Relaxed structures from a DFT study of these cases:
- the reaction O-H* + HfCl4 → O-HfCl3* + HCl at a full inhibitor layer of acetylacetone (enol) (bound by Hacac + OH* → C5H7O2* + H2O; 3.1 per nm²), less one molecule per cell, on amorphous Ta2O5 with 4.7 OH per nm²
- HfCl4 adsorbed on a full inhibitor layer of acetylacetone (enol) (bound by Hacac + OH* → C5H7O2* + H2O; 3.1 per nm²), less one molecule per cell, on amorphous Ta2O5 with 4.7 OH per nm²
- the reaction [C5H7O2]* + HfCl4 → Cl* + [C5H7O2]HfCl3* at a full inhibitor layer of acetylacetone (enol) (bound by Hacac + OH* → C5H7O2* + H2O; 3.1 per nm²), less one molecule per cell, on amorphous Ta2O5 with 4.7 OH per nm²
- the reaction [C5H7O2]* + HfCl4 → Cl* + [C5H7O2]HfCl3* at a full inhibitor layer of acetylacetone (enol) (bound by Hacac + OH* → C5H7O2* + H2O; 3.1 per nm²) on amorphous Ta2O5 with 4.7 OH per nm²
- the reaction O-H* + HfCl4 → O-HfCl3* + HCl at a full inhibitor layer of acetylacetone (enol) (bound by Hacac + OH* → C5H7O2* + H2O; 3.1 per nm²) on amorphous Ta2O5 with 4.7 OH per nm²
- HfCl4 adsorbed on a full inhibitor layer of acetylacetone (enol) (bound by Hacac + OH* → C5H7O2* + H2O; 3.1 per nm²) on amorphous Ta2O5 with 4.7 OH per nm²

They can include metastable forms and reference structures, such as a clean host or a free molecule. Learned potentials proposed many of the starting structures, and made any amorphous part.

A slab (C20Cl4H36HfO70Ta24), relaxed in r2SCAN+rVV10 with the first 49 atoms held:
155
Lattice="11.1278 0 0 -0.443 11.4116 0 0 0 30" pbc="T T F"
H 3.724 9.519 6
H 2.882 7.387 6.176
O 2.842 9.295 6.318
O 2.924 6.495 6.567
H 0.595 9.244 6.573
H 1.854 0.684 7.546
O 0.745 9.534 7.479
H 6.773 5.905 7.679
O 9.882 7.999 7.74
O 7.698 6.181 7.752
O 4.599 10.291 7.785
O 2.536 0.328 8.125
O 4.84 5.154 8.054
Ta 2.679 9.712 8.248
Ta 3.183 6.081 8.387
O 7.596 0.341 8.471
O 9.711 10.951 8.577
H 5.228 4.593 8.747
O 1.61 5.16 8.701
O 10.525 2.332 8.774
O 10.202 5.142 8.752
Ta 9.133 6.652 8.841
O 3.209 7.957 8.753
Ta 5.841 0.005 9.033
O 1.934 2.64 8.963
Ta 10.502 9.309 9.037
O 4.866 1.625 9.154
Ta 9.224 1.087 9.33
Ta 0.371 3.85 9.551
O 7.918 2.576 9.663
O 1.227 9.525 9.707
Ta 3.028 1.444 9.814
O 8.508 8.423 9.819
O 3.427 10.754 9.916
O -0.254 7.551 10.129
O 3.652 5.793 10.381
O 8.093 5.995 10.474
O 5.946 4.169 10.618
O 5.814 10.594 10.649
Ta 7.89 4.029 10.814
O 9.86 3.814 10.904
O 9.649 0.663 11.041
O 5.704 8.032 10.97
O 10.435 9.963 11.014
O 1.763 1.004 11.234
O 3.557 2.826 11.165
O 1.224 3.877 11.188
Ta 7.494 7.897 11.373
O 2.809 8.551 11.393
Ta 4.342 4.615 11.554
Ta 0.82 8.441 11.565
Ta 4.319 9.611 11.667
Ta 0.24 0.014 12.193
O 7.768 9.416 12.447
O -0.08 2.033 12.525
O 7.99 3.494 12.567
O 1.363 6.797 12.56
Ta 1.945 2.715 12.691
O 1.001 9.987 12.699
O 3.699 11.133 12.66
O 10.316 8.067 12.797
O 5.387 5.517 12.901
Ta 10.021 3.583 12.98
O 2.939 4.603 12.969
O 9.916 5.44 12.954
O 7.711 6.846 13.041
O 4.79 8.912 13.395
O 3.605 2.278 13.577
O 1.584 0.878 13.672
O 9.77 11.084 13.713
O 0.757 3.936 13.772
Ta 1.8 5.797 14.077
Ta 9.683 6.949 14.115
Ta 8.281 10.104 14.139
O 6.817 11.29 14.218
Ta 3.375 0.493 14.284
Ta 6.523 5.918 14.351
O 9.341 3.22 14.73
O 2.995 7.098 14.74
O 0.166 6.469 14.987
O 8.734 8.456 14.966
O 3.002 10.078 15.014
O 6.386 4.202 15.179
Ta 4.152 8.59 15.203
O 8.348 5.701 15.256
O 4.988 0.862 15.445
O 5.637 7.143 15.352
O 2.378 4.522 15.713
O 2.459 1.39 15.928
Ta 6.633 0.323 15.995
Ta 8.066 3.771 16.007
O 5.629 9.752 16.097
H -0.318 11.236 16.105
O 7.6 1.938 16.153
O 8.16 10.702 16.188
H 1.061 9.419 16.607
H 10.3 1.139 16.746
H 1.059 7.685 16.711
H 6.251 9.207 16.73
C 2.91 4.308 16.858
C 10.662 0.134 16.974
H 4.285 5.916 17.025
C 2.764 1.755 17.112
H 0.337 5.726 17.128
O 3.514 8.476 17.079
C 9.07 10.621 17.165
C 1.17 8.587 17.311
O 9.453 4.017 17.37
C 2.99 3.071 17.52
C 3.459 5.485 17.594
H 2.697 6.258 17.665
O 7.052 8.43 17.651
H 0.18 0.159 17.847
H 1.821 11.242 17.83
C 2.533 8.676 17.91
H 3.946 0.263 18.036
O 6.593 0.391 18.062
C 2.924 0.649 18.1
C -0.154 5.648 18.101
H 10.17 6.388 18.095
H 0.381 8.643 18.057
Cl 6.631 3.853 18.171
C 10.383 4.295 18.216
C 8.961 9.762 18.209
C 7.995 8.7 18.404
H 3.359 3.141 18.535
H 5.731 10.999 18.492
H 3.82 5.228 18.587
H 0.553 5.864 18.899
O 9.099 1.807 18.958
H 9.731 9.836 18.965
H 2.764 0.959 19.129
C 10.839 3.378 19.146
O 4.949 9.729 19.105
C 2.727 8.97 19.234
C 10.217 2.166 19.466
H 7.779 6.849 19.453
C 8.167 7.851 19.631
Hf 7.154 1.738 19.715
H 0.587 3.651 19.717
C 3.976 9.408 19.803
H 1.853 8.979 19.872
H 9.197 7.815 19.988
H 10.611 0.245 20.3
H 7.562 8.312 20.42
C 10.833 1.291 20.504
Cl 4.903 1.857 20.497
H 0.776 1.461 20.597
Cl 7.278 11.256 21.027
Cl 7.909 3.346 21.314
C 4.067 9.494 21.302
H 10.354 1.527 21.46
H 4.721 10.313 21.593
H 4.514 8.563 21.666
H 3.089 9.593 21.773

A slab (C15Cl4H30HfO69Ta24), relaxed in r2SCAN+rVV10 with the first 49 atoms held:
143
Lattice="11.1278 0 0 -0.443 11.4116 0 0 0 30" pbc="T T F"
H 3.724 9.519 6
H 2.882 7.387 6.176
O 2.842 9.295 6.318
O 2.924 6.495 6.567
H 0.595 9.244 6.573
H 1.854 0.684 7.546
O 0.745 9.534 7.479
H 6.773 5.905 7.679
O 9.882 7.999 7.74
O 7.698 6.181 7.752
O 4.599 10.291 7.785
O 2.536 0.328 8.125
O 4.84 5.154 8.054
Ta 2.679 9.712 8.248
Ta 3.183 6.081 8.387
O 7.596 0.341 8.471
O 9.711 10.951 8.577
H 5.228 4.593 8.747
O 1.61 5.16 8.701
O 10.525 2.332 8.774
O 10.202 5.142 8.752
Ta 9.133 6.652 8.841
O 3.209 7.957 8.753
Ta 5.841 0.005 9.033
O 1.934 2.64 8.963
Ta 10.502 9.309 9.037
O 4.866 1.625 9.154
Ta 9.224 1.087 9.33
Ta 0.371 3.85 9.551
O 7.918 2.576 9.663
O 1.227 9.525 9.707
Ta 3.028 1.444 9.814
O 8.508 8.423 9.819
O 3.427 10.754 9.916
O -0.254 7.551 10.129
O 3.652 5.793 10.381
O 8.093 5.995 10.474
O 5.946 4.169 10.618
O 5.814 10.594 10.649
Ta 7.89 4.029 10.814
O 9.86 3.814 10.904
O 9.649 0.663 11.041
O 5.704 8.032 10.97
O 10.435 9.963 11.014
O 1.763 1.004 11.234
O 3.557 2.826 11.165
O 1.224 3.877 11.188
Ta 7.494 7.897 11.373
O 2.809 8.551 11.393
Ta 4.342 4.616 11.552
Ta 0.815 8.441 11.566
Ta 4.316 9.61 11.64
Ta 0.25 0.014 12.187
O -0.074 2.029 12.53
O 7.751 9.396 12.482
O 7.974 3.485 12.561
O 1.374 6.791 12.57
Ta 1.949 2.71 12.697
O 1.018 9.988 12.683
O 3.723 11.103 12.674
O 10.327 8.045 12.797
O 5.372 5.539 12.886
Ta 9.993 3.555 13.002
O 2.935 4.591 12.971
O 9.915 5.41 12.983
O 7.711 6.836 13.035
O 4.769 8.84 13.366
O 3.618 2.264 13.588
O 1.604 0.884 13.685
O 9.826 11.058 13.713
O 0.749 3.925 13.781
Ta 1.761 5.769 14.071
Ta 9.671 6.94 14.126
O 7.352 0 14.173
Ta 8.324 10.123 14.165
Ta 3.397 0.488 14.302
Ta 6.512 5.907 14.343
O 9.284 3.144 14.721
O 2.949 7.058 14.81
O 0.153 6.449 15.007
O 8.747 8.456 14.972
O 2.991 10.032 14.996
O 6.375 4.182 15.131
Ta 4.128 8.549 15.126
O 8.334 5.703 15.234
O 5.043 0.788 15.413
O 5.6 7.089 15.375
O 2.424 4.4 15.666
O 5.672 9.685 15.925
Ta 6.73 0.321 15.957
O 2.554 1.297 16.011
Ta 8.043 3.787 16.017
O 8.201 10.794 16.112
O 7.452 2.02 16.422
H 1.076 7.943 16.532
H 6.176 9.144 16.581
H 1.18 9.681 16.644
C 2.96 4.265 16.808
H 8.558 10.383 16.915
C 2.971 1.715 17.149
O 9.609 4.155 17.224
H 4.354 5.828 17.157
O 3.585 8.523 17.157
C 1.212 8.763 17.241
H 2.677 6.303 17.308
C 3.182 3.048 17.492
C 3.376 5.506 17.531
O 7.083 4.496 17.727
H 0.53 5.687 17.773
H 3.411 11.292 17.758
C 2.553 8.686 17.896
Cl 7.377 8.244 17.961
H 0.397 8.78 17.962
O 6.171 11.311 17.962
C 3.211 0.656 18.179
C 9.825 4.834 18.307
H 2.253 0.184 18.417
H 6.554 0.73 18.463
H 3.578 3.182 18.49
H 0.682 4.153 18.609
C 0.128 5.096 18.6
H 3.45 5.36 18.607
C 7.459 5.042 18.825
H 3.656 1.037 19.096
C 8.804 5.279 19.125
H 5.721 6.135 19.298
C 2.63 8.796 19.291
Cl 9.064 10.898 19.266
H 0.269 5.629 19.538
O 4.93 9.213 19.531
Hf 6.841 9.975 19.628
C 6.38 5.409 19.779
H 1.69 8.791 19.826
H 5.789 4.518 20.004
H 9.046 5.813 20.031
C 3.776 9.032 20.052
H 6.774 5.842 20.695
Cl 6.473 0.498 20.864
Cl 7.41 8.652 21.517
C 3.682 9.138 21.537
H 3.982 10.146 21.838
H 2.685 8.921 21.91
H 4.411 8.461 21.988

A slab (C15Cl4H30HfO69Ta24), relaxed in r2SCAN+rVV10 with the first 49 atoms held:
143
Lattice="11.1278 0 0 -0.443 11.4116 0 0 0 30" pbc="T T F"
H 3.724 9.519 6
H 2.882 7.387 6.176
O 2.842 9.295 6.318
O 2.924 6.495 6.567
H 0.595 9.244 6.573
H 1.854 0.684 7.546
O 0.745 9.534 7.479
H 6.773 5.905 7.679
O 9.882 7.999 7.74
O 7.698 6.181 7.752
O 4.599 10.291 7.785
O 2.536 0.328 8.125
O 4.84 5.154 8.054
Ta 2.679 9.712 8.248
Ta 3.183 6.081 8.387
O 7.596 0.341 8.471
O 9.711 10.951 8.577
H 5.228 4.593 8.747
O 1.61 5.16 8.701
O 10.525 2.332 8.774
O 10.202 5.142 8.752
Ta 9.133 6.652 8.841
O 3.209 7.957 8.753
Ta 5.841 0.005 9.033
O 1.934 2.64 8.963
Ta 10.502 9.309 9.037
O 4.866 1.625 9.154
Ta 9.224 1.087 9.33
Ta 0.371 3.85 9.551
O 7.918 2.576 9.663
O 1.227 9.525 9.707
Ta 3.028 1.444 9.814
O 8.508 8.423 9.819
O 3.427 10.754 9.916
O -0.254 7.551 10.129
O 3.652 5.793 10.381
O 8.093 5.995 10.474
O 5.946 4.169 10.618
O 5.814 10.594 10.649
Ta 7.89 4.029 10.814
O 9.86 3.814 10.904
O 9.649 0.663 11.041
O 5.704 8.032 10.97
O 10.435 9.963 11.014
O 1.763 1.004 11.234
O 3.557 2.826 11.165
O 1.224 3.877 11.188
Ta 7.494 7.897 11.373
O 2.809 8.551 11.393
Ta 4.341 4.614 11.552
Ta 0.815 8.44 11.566
Ta 4.317 9.605 11.628
Ta 0.245 0.013 12.193
O -0.07 2.03 12.535
O 7.721 9.397 12.492
O 7.978 3.499 12.566
O 1.388 6.794 12.58
Ta 1.952 2.704 12.698
O 1.017 9.986 12.684
O 3.729 11.087 12.679
O 10.331 8.042 12.79
O 5.38 5.527 12.887
Ta 9.999 3.564 13
O 2.94 4.586 12.976
O 9.928 5.416 12.991
O 7.72 6.834 13.035
O 4.768 8.808 13.343
O 3.621 2.246 13.587
O 1.604 0.871 13.683
O 9.807 11.047 13.706
O 0.758 3.924 13.784
Ta 1.766 5.768 14.077
Ta 9.673 6.957 14.132
O 7.386 0.1 14.175
Ta 8.287 10.148 14.169
Ta 3.397 0.471 14.304
Ta 6.529 5.882 14.34
O 9.293 3.149 14.722
O 2.964 7.051 14.828
O 0.162 6.462 15.008
O 8.745 8.472 14.968
O 3.019 10.015 15.01
O 6.407 4.162 15.135
Ta 4.163 8.531 15.103
O 8.355 5.705 15.234
O 5.05 0.764 15.418
O 5.615 7.049 15.385
O 2.431 4.396 15.678
O 5.799 9.627 15.772
Ta 6.755 0.372 15.968
O 2.547 1.29 15.998
Ta 8.078 3.798 16.034
O 8.188 10.789 16.133
H 6.301 9.117 16.44
O 7.478 2.037 16.478
H 1.251 7.82 16.6
C 3.004 4.247 16.8
H 1.241 9.555 16.759
H 8.378 10.166 16.861
C 2.96 1.7 17.14
H 4.478 5.736 17.119
O 9.664 4.142 17.225
O 3.74 8.581 17.183
H 2.831 6.303 17.29
C 1.354 8.627 17.329
C 3.207 3.025 17.482
C 3.49 5.471 17.508
O 7.153 4.625 17.705
H 0.681 5.574 17.736
H 3.118 11.164 17.693
H 5.164 10.57 17.866
O 5.925 11.175 17.877
C 2.711 8.63 17.953
H 0.557 8.566 18.068
C 3.15 0.638 18.177
Cl 7.716 8.607 18.179
C 9.91 4.871 18.267
H 3.624 3.145 18.473
H 2.167 0.355 18.571
H 0.708 4.069 18.635
C 0.222 5.046 18.578
H 3.573 5.325 18.582
C 7.557 5.252 18.748
H 3.785 0.948 19.005
C 8.912 5.443 19.033
H 5.836 6.42 19.106
Cl 9.19 0.381 19.265
C 2.814 8.693 19.347
H 0.384 5.606 19.496
O 5.07 9.308 19.546
C 6.5 5.757 19.665
Hf 6.869 10.406 19.736
H 9.181 6.031 19.898
H 1.894 8.579 19.903
H 5.908 4.907 20.017
C 3.964 8.975 20.094
H 6.917 6.3 20.509
Cl 6.08 0.657 20.942
C 3.915 8.947 21.584
Cl 7.638 9.166 21.607
H 4.743 8.339 21.955
H 2.968 8.57 21.963
H 4.091 9.958 21.961

A slab (C15H30O69Ta24), relaxed in r2SCAN+rVV10 with the first 49 atoms held:
138
Lattice="11.1278 0 0 -0.443 11.4116 0 0 0 30" pbc="T T F"
H 3.724 9.519 6
H 2.882 7.387 6.176
O 2.842 9.295 6.318
O 2.924 6.495 6.567
H 0.595 9.244 6.573
H 1.854 0.684 7.546
O 0.745 9.534 7.479
H 6.773 5.905 7.679
O 9.882 7.999 7.74
O 7.698 6.181 7.752
O 4.599 10.291 7.785
O 2.536 0.328 8.125
O 4.84 5.154 8.054
Ta 2.679 9.712 8.248
Ta 3.183 6.081 8.387
O 7.596 0.341 8.471
O 9.711 10.951 8.577
H 5.228 4.593 8.747
O 1.61 5.16 8.701
O 10.525 2.332 8.774
O 10.202 5.142 8.752
Ta 9.133 6.652 8.841
O 3.209 7.957 8.753
Ta 5.841 0.005 9.033
O 1.934 2.64 8.963
Ta 10.502 9.309 9.037
O 4.866 1.625 9.154
Ta 9.224 1.087 9.33
Ta 0.371 3.85 9.551
O 7.918 2.576 9.663
O 1.227 9.525 9.707
Ta 3.028 1.444 9.814
O 8.508 8.423 9.819
O 3.427 10.754 9.916
O -0.254 7.551 10.129
O 3.652 5.793 10.381
O 8.093 5.995 10.474
O 5.946 4.169 10.618
O 5.814 10.594 10.649
Ta 7.89 4.029 10.814
O 9.86 3.814 10.904
O 9.649 0.663 11.041
O 5.704 8.032 10.97
O 10.435 9.963 11.014
O 1.763 1.004 11.234
O 3.557 2.826 11.165
O 1.224 3.877 11.188
Ta 7.494 7.897 11.373
O 2.809 8.551 11.393
Ta 4.34 4.613 11.55
Ta 0.815 8.446 11.563
Ta 4.32 9.605 11.622
Ta 0.237 0.005 12.214
O -0.064 2.022 12.542
O 7.711 9.384 12.515
O 7.983 3.518 12.57
O 1.378 6.789 12.565
Ta 1.958 2.691 12.699
O 1.015 9.982 12.692
O 3.737 11.086 12.681
O 10.327 8.046 12.796
O 5.386 5.529 12.874
Ta 10.013 3.568 12.986
O 2.944 4.585 12.975
O 9.95 5.417 13.006
O 7.734 6.829 13.034
O 4.799 8.809 13.319
O 3.629 2.248 13.592
O 1.623 0.867 13.689
O 9.777 11.019 13.701
O 0.764 3.918 13.784
Ta 1.762 5.771 14.061
Ta 9.679 6.968 14.144
Ta 8.246 10.139 14.201
O 7.422 0.113 14.254
Ta 3.437 0.473 14.312
Ta 6.551 5.859 14.318
O 9.303 3.119 14.706
O 2.981 7.047 14.791
O 0.174 6.478 15.02
O 8.761 8.462 15.026
O 3.047 9.997 15.009
O 6.43 4.117 15.087
Ta 4.187 8.516 15.077
O 8.365 5.692 15.229
O 5.06 0.772 15.417
O 5.636 7.011 15.376
O 2.421 4.409 15.673
O 5.921 9.589 15.656
O 2.552 1.288 16.016
Ta 8.08 3.756 15.997
Ta 6.735 0.348 16.086
O 8.232 10.803 16.202
H 6.258 9.093 16.415
O 7.495 2.045 16.54
C 2.996 4.266 16.793
H 1.373 7.905 16.794
H 1.459 9.643 16.86
H 8.508 10.223 16.916
H 4.472 5.757 17.069
O 3.923 8.526 17.126
C 2.955 1.717 17.151
O 9.672 4.152 17.204
H 2.834 6.327 17.278
C 3.188 3.05 17.485
C 3.495 5.494 17.485
H 0.677 5.677 17.462
C 1.572 8.741 17.469
O 7.146 4.676 17.649
O 5.927 11.181 17.83
H 3.446 11.349 17.814
C 2.976 8.694 17.993
C 9.92 5.053 18.092
C 3.176 0.669 18.196
H 0.837 8.753 18.272
H 2.233 0.146 18.371
C 0.232 5.275 18.376
H 5.765 10.361 18.362
H 3.603 3.181 18.476
C 7.565 5.48 18.547
H 0.725 4.319 18.566
H 3.602 5.356 18.558
C 8.921 5.762 18.743
H 5.9 6.756 18.778
H 3.55 1.07 19.135
H 0.398 5.965 19.2
C 3.22 8.813 19.347
C 6.521 6.108 19.401
O 5.579 9.108 19.387
H 9.2 6.479 19.502
H 5.874 5.326 19.804
H 2.352 8.835 19.995
C 4.499 8.912 19.975
H 6.942 6.706 20.204
C 4.532 8.741 21.478
H 4.61 7.673 21.707
H 5.407 9.242 21.888
H 3.625 9.11 21.956

A slab (C15H30O69Ta24), relaxed in r2SCAN+rVV10 with the first 49 atoms held:
138
Lattice="11.1278 0 0 -0.443 11.4116 0 0 0 30" pbc="T T F"
H 3.724 9.519 6
H 2.882 7.387 6.176
O 2.842 9.295 6.318
O 2.924 6.495 6.567
H 0.595 9.244 6.573
H 1.854 0.684 7.546
O 0.745 9.534 7.479
H 6.773 5.905 7.679
O 9.882 7.999 7.74
O 7.698 6.181 7.752
O 4.599 10.291 7.785
O 2.536 0.328 8.125
O 4.84 5.154 8.054
Ta 2.679 9.712 8.248
Ta 3.183 6.081 8.387
O 7.596 0.341 8.471
O 9.711 10.951 8.577
H 5.228 4.593 8.747
O 1.61 5.16 8.701
O 10.525 2.332 8.774
O 10.202 5.142 8.752
Ta 9.133 6.652 8.841
O 3.209 7.957 8.753
Ta 5.841 0.005 9.033
O 1.934 2.64 8.963
Ta 10.502 9.309 9.037
O 4.866 1.625 9.154
Ta 9.224 1.087 9.33
Ta 0.371 3.85 9.551
O 7.918 2.576 9.663
O 1.227 9.525 9.707
Ta 3.028 1.444 9.814
O 8.508 8.423 9.819
O 3.427 10.754 9.916
O -0.254 7.551 10.129
O 3.652 5.793 10.381
O 8.093 5.995 10.474
O 5.946 4.169 10.618
O 5.814 10.594 10.649
Ta 7.89 4.029 10.814
O 9.86 3.814 10.904
O 9.649 0.663 11.041
O 5.704 8.032 10.97
O 10.435 9.963 11.014
O 1.763 1.004 11.234
O 3.557 2.826 11.165
O 1.224 3.877 11.188
Ta 7.494 7.897 11.373
O 2.809 8.551 11.393
Ta 4.34 4.614 11.55
Ta 0.813 8.447 11.564
Ta 4.322 9.597 11.638
Ta 0.241 0.015 12.199
O -0.071 2.028 12.52
O 7.736 9.383 12.506
O 7.982 3.52 12.569
O 1.378 6.789 12.563
Ta 1.955 2.697 12.698
O 1.023 9.993 12.68
O 3.706 11.08 12.681
O 10.338 8.058 12.805
O 5.382 5.536 12.873
Ta 10.019 3.571 12.978
O 2.944 4.58 12.976
O 9.954 5.425 12.981
O 7.739 6.825 13.02
O 4.799 8.852 13.371
O 3.605 2.233 13.592
O 1.587 0.876 13.688
O 9.818 11.047 13.728
O 0.759 3.918 13.781
Ta 1.763 5.772 14.06
Ta 9.691 6.952 14.136
O 7.418 0.059 14.206
Ta 8.304 10.129 14.185
Ta 3.382 0.447 14.3
Ta 6.548 5.887 14.312
O 9.31 3.122 14.692
O 2.989 7.019 14.786
O 0.174 6.466 15.023
O 8.745 8.437 14.992
O 2.983 9.995 15.041
O 6.403 4.147 15.103
Ta 4.149 8.532 15.122
O 8.364 5.682 15.22
O 5.661 7.083 15.331
O 5.021 0.794 15.375
O 2.411 4.359 15.666
O 5.645 9.719 15.929
Ta 6.681 0.311 16.002
O 2.521 1.268 16.012
Ta 8.063 3.746 15.966
O 8.126 10.66 16.2
O 7.521 2 16.42
H 6.024 9.191 16.715
C 2.965 4.224 16.793
H 8.187 9.944 16.847
H 4.437 5.714 17.095
O 3.82 8.315 17.126
C 2.915 1.682 17.153
O 9.654 4.139 17.186
H 2.796 6.293 17.239
C 3.151 3.011 17.496
C 3.445 5.459 17.484
H 0.539 5.829 17.564
O 7.114 4.512 17.699
H 3.431 11.33 17.843
O 6.438 0.075 17.939
O 6.651 8.593 17.959
H 1.613 9.125 18.033
C 3.113 0.62 18.191
C 9.875 4.944 18.163
H 2.176 0.07 18.296
H 0.757 4.319 18.427
C 0.179 5.245 18.417
C 3.657 8.627 18.36
H 6.817 0.78 18.469
H 3.551 3.144 18.493
H 3.522 5.333 18.564
C 7.513 5.178 18.708
C 2.223 8.659 18.808
C 8.857 5.491 18.934
H 1.867 7.632 18.922
C 6.08 8.829 19.044
H 3.417 1.018 19.157
H 5.745 6.245 19.173
H 0.329 5.804 19.339
C 4.671 8.861 19.268
C 6.456 5.587 19.678
H 9.117 6.114 19.777
H 2.095 9.181 19.755
H 5.903 4.7 19.993
H 7.933 8.653 20.096
C 6.958 9.117 20.238
H 4.355 9.105 20.275
H 7.104 10.2 20.28
H 6.866 6.095 20.547
H 6.512 8.799 21.18

A slab (C15H30O69Ta24), relaxed in r2SCAN+rVV10 with the first 49 atoms held:
138
Lattice="11.1278 0 0 -0.443 11.4116 0 0 0 30" pbc="T T F"
H 3.724 9.519 6
H 2.882 7.387 6.176
O 2.842 9.295 6.318
O 2.924 6.495 6.567
H 0.595 9.244 6.573
H 1.854 0.684 7.546
O 0.745 9.534 7.479
H 6.773 5.905 7.679
O 9.882 7.999 7.74
O 7.698 6.181 7.752
O 4.599 10.291 7.785
O 2.536 0.328 8.125
O 4.84 5.154 8.054
Ta 2.679 9.712 8.248
Ta 3.183 6.081 8.387
O 7.596 0.341 8.471
O 9.711 10.951 8.577
H 5.228 4.593 8.747
O 1.61 5.16 8.701
O 10.525 2.332 8.774
O 10.202 5.142 8.752
Ta 9.133 6.652 8.841
O 3.209 7.957 8.753
Ta 5.841 0.005 9.033
O 1.934 2.64 8.963
Ta 10.502 9.309 9.037
O 4.866 1.625 9.154
Ta 9.224 1.087 9.33
Ta 0.371 3.85 9.551
O 7.918 2.576 9.663
O 1.227 9.525 9.707
Ta 3.028 1.444 9.814
O 8.508 8.423 9.819
O 3.427 10.754 9.916
O -0.254 7.551 10.129
O 3.652 5.793 10.381
O 8.093 5.995 10.474
O 5.946 4.169 10.618
O 5.814 10.594 10.649
Ta 7.89 4.029 10.814
O 9.86 3.814 10.904
O 9.649 0.663 11.041
O 5.704 8.032 10.97
O 10.435 9.963 11.014
O 1.763 1.004 11.234
O 3.557 2.826 11.165
O 1.224 3.877 11.188
Ta 7.494 7.897 11.373
O 2.809 8.551 11.393
Ta 4.341 4.615 11.551
Ta 0.813 8.446 11.565
Ta 4.322 9.599 11.639
Ta 0.24 0.014 12.2
O -0.07 2.027 12.52
O 7.736 9.383 12.506
O 7.982 3.519 12.568
O 1.377 6.788 12.562
Ta 1.955 2.695 12.698
O 1.023 9.993 12.681
O 3.706 11.08 12.68
O 10.338 8.058 12.805
O 5.382 5.536 12.873
Ta 10.019 3.571 12.978
O 2.944 4.58 12.976
O 9.952 5.425 12.981
O 7.738 6.825 13.02
O 4.8 8.853 13.371
O 3.605 2.233 13.592
O 1.588 0.877 13.688
O 9.818 11.047 13.728
O 0.759 3.918 13.78
Ta 1.764 5.772 14.059
Ta 9.691 6.952 14.137
O 7.417 0.056 14.207
Ta 8.303 10.129 14.186
Ta 3.382 0.447 14.302
Ta 6.548 5.887 14.312
O 9.311 3.121 14.691
O 2.989 7.02 14.785
O 0.174 6.466 15.023
O 8.744 8.436 14.992
O 2.982 9.995 15.039
O 6.404 4.145 15.099
Ta 4.149 8.532 15.121
O 8.363 5.682 15.22
O 5.659 7.082 15.332
O 5.022 0.793 15.374
O 2.41 4.359 15.665
O 5.644 9.718 15.931
Ta 6.681 0.309 16.005
O 2.524 1.27 16.015
Ta 8.062 3.745 15.964
O 8.125 10.657 16.201
O 7.523 1.997 16.42
H 6.02 9.191 16.719
C 2.962 4.228 16.794
H 8.185 9.94 16.846
H 4.423 5.727 17.104
O 3.816 8.317 17.126
C 2.93 1.684 17.152
O 9.65 4.144 17.186
H 2.779 6.295 17.237
C 3.16 3.014 17.495
C 3.431 5.466 17.487
H 0.537 5.824 17.587
O 7.106 4.505 17.695
H 3.383 11.282 17.797
O 6.437 0.071 17.939
O 6.648 8.588 17.956
H 1.624 9.177 18.046
C 3.14 0.624 18.189
C 9.864 4.942 18.17
H 2.18 0.135 18.373
H 0.744 4.313 18.45
C 0.167 5.24 18.436
C 3.655 8.626 18.361
H 6.824 0.765 18.478
H 3.564 3.149 18.49
H 3.501 5.341 18.568
C 7.5 5.165 18.71
C 2.221 8.672 18.806
C 8.843 5.48 18.942
H 1.843 7.649 18.88
C 6.079 8.812 19.045
H 3.538 1.012 19.124
H 5.735 6.235 19.179
C 4.671 8.849 19.271
H 0.311 5.797 19.36
C 6.438 5.564 19.678
H 9.099 6.096 19.791
H 2.098 9.162 19.77
H 5.876 4.674 19.97
H 7.921 8.578 20.103
C 6.963 9.079 20.239
H 4.357 9.086 20.279
H 7.152 10.156 20.27
H 6.843 6.054 20.56
H 6.506 8.788 21.184
